Relaxed point defects in ThIr2O6 (P-31m)

Each is one defect in a periodic cell, named by the atoms that it adds and removes. Nearby atoms may have rearranged, and its site needn't be the most stable one. Unless it was free, the lattice is the bulk crystal's, which may come from another functional.

One O vacancy (Ir16O47Th8, net moment 16 μB), relaxed in r2SCAN:
71
Lattice="0 0 10.0064 5.2164 9.0351 0 -10.4329 0 0" pbc="T T T"
Th 2.54 4.4 0.01
Th -2.676 4.635 0.01
O -8.821 2.568 1.293
O -0.755 4.436 1.329
O -5.971 4.599 1.329
O -3.604 6.467 1.293
O -3.528 0 1.434
O -1.022 1.476 1.353
O -6.163 1.596 1.442
O -3.579 2.967 1.357
O 1.638 6.068 1.357
O -0.947 7.439 1.442
O 4.195 7.559 1.353
Ir -0.044 2.877 2.41
Ir -5.265 3.087 2.45
Ir -0.048 5.948 2.45
Ir -5.26 6.158 2.41
Ir -7.83 1.281 2.47
Ir -2.711 1.512 2.452
Ir 2.505 7.524 2.452
Ir -2.613 7.754 2.47
O 0.726 4.395 3.45
O -4.49 4.64 3.45
O -9.561 1.426 3.459
O -1.721 2.896 3.534
O -6.961 3.02 3.471
O -1.745 6.015 3.471
O 3.495 6.14 3.534
O -4.345 7.609 3.459
O -2.05 0 3.609
O -4.352 1.707 3.61
O 0.864 7.328 3.61
O -7.02 0 3.725
Th -2.653 4.493 4.94
Th 2.563 4.542 4.94
Th -5.043 0 5.037
Th -0.171 0 4.992
O -6.019 4.424 6.337
O -0.803 4.611 6.337
O -8.688 0 6.389
O -6.163 1.519 6.429
O -0.927 1.679 6.366
O -3.53 2.855 6.424
O 1.617 2.924 6.372
O -3.6 6.111 6.372
O 1.687 6.18 6.424
O -6.144 7.356 6.366
O -0.947 7.516 6.429
O -3.225 0 6.472
Ir -7.907 1.493 7.456
Ir -5.236 2.952 7.476
Ir -0.056 3.098 7.472
Ir -5.273 5.937 7.472
Ir -0.019 6.083 7.476
Ir -2.69 7.542 7.456
Ir -2.543 1.538 7.561
Ir 2.673 7.497 7.561
O 0.852 1.664 8.549
O -4.365 7.371 8.549
O -1.681 0 8.614
O -4.272 1.585 8.594
O -6.937 2.854 8.564
O -1.721 3.048 8.612
O -4.484 4.462 8.562
O 0.732 4.574 8.562
O -6.937 5.988 8.612
O -1.72 6.181 8.564
O 0.944 7.45 8.594
O -7.247 0 8.671
Th -5.313 0 9.94
Th -10.291 0 10.005
